Relaxed crystal structures

Ca2AsI (R-3m), relaxed in HSE06+D3:
{"group": "R-3m", "cell": {"a": 4.309, "c": 21.752}, "sites": [["As", "3a", 0, 0, 0], ["I", "3b", 0, 0, 0.5], ["Ca", "6c", 0, 0, 0.2676]]}

Ca3AsI3 (Pm-3m), relaxed in HSE06+D3:
{"group": "Pm-3m", "cell": {"a": 6.109}, "sites": [["As", "1a", 0, 0, 0], ["Ca", "3d", 0.5, 0, 0], ["I", "3c", 0, 0.5, 0.5]]}

CaMgAsI (P-3m1), relaxed in HSE06+D3:
{"group": "P-3m1", "cell": {"a": 4.303, "c": 13.854}, "sites": [["Mg", "2d", "2/3", "1/3", 0.0671], ["As", "2d", "1/3", "2/3", 0.1264], ["Ca", "2c", 0, 0, 0.2521], ["I", "2d", "2/3", "1/3", 0.3825]]}

CaCuTeI (P-3m1), relaxed in HSE06+D3:
{"group": "P-3m1", "cell": {"a": 4.314, "c": 13.971}, "sites": [["Cu", "2d", "2/3", "1/3", 0.064], ["Te", "2d", "1/3", "2/3", 0.1238], ["Ca", "2c", 0, 0, 0.2553], ["I", "2d", "2/3", "1/3", 0.3839]]}

CaMgAsI (P3m1), relaxed in HSE06+D3:
{"group": "P3m1", "cell": {"a": 4.219, "c": 7.351}, "sites": [["As", "1a", 0, 0, 0], ["Ca", "1b", "1/3", "2/3", 0.218], ["I", "1c", "2/3", "1/3", 0.4932], ["Mg", "1c", "2/3", "1/3", 0.876]]}

CaCuTeI (P3m1), relaxed in HSE06+D3:
{"group": "P3m1", "cell": {"a": 4.342, "c": 6.937}, "sites": [["Te", "1a", 0, 0, 0], ["Ca", "1b", "1/3", "2/3", 0.2619], ["I", "1c", "2/3", "1/3", 0.5272], ["Cu", "1c", "2/3", "1/3", 0.922]]}

CaMgAsI (R-3m), relaxed in HSE06+D3:
{"group": "R-3m", "cell": {"a": 4.304, "c": 41.656}, "sites": [["Ca", "6c", 0, 0, 0.0838], ["I", "6c", 0, 0, 0.2062], ["Mg", "6c", 0, 0, 0.311], ["As", "6c", 0, 0, 0.3753]]}

Ca2MgAsI3 (P3m1), relaxed in HSE06+D3:
{"group": "P3m1", "cell": {"a": 4.296, "c": 14.165}, "sites": [["As", "1a", 0, 0, 0], ["Ca", "1b", "1/3", "2/3", 0.1232], ["I", "1c", "2/3", "1/3", 0.2561], ["I", "1b", "1/3", "2/3", 0.4822], ["Ca", "1a", 0, 0, 0.6062], ["I", "1c", "2/3", "1/3", 0.7383], ["Mg", "1c", "2/3", "1/3", 0.95]]}

Ca2MgTe2I2 (R-3m), relaxed in HSE06+D3:
{"group": "R-3m", "cell": {"a": 4.304, "c": 41.46}, "sites": [["Mg", "3a", 0, 0, 0], ["Te", "6c", 0, 0, 0.2949], ["Ca", "6c", 0, 0, 0.4173], ["I", "6c", 0, 0, 0.1275]]}
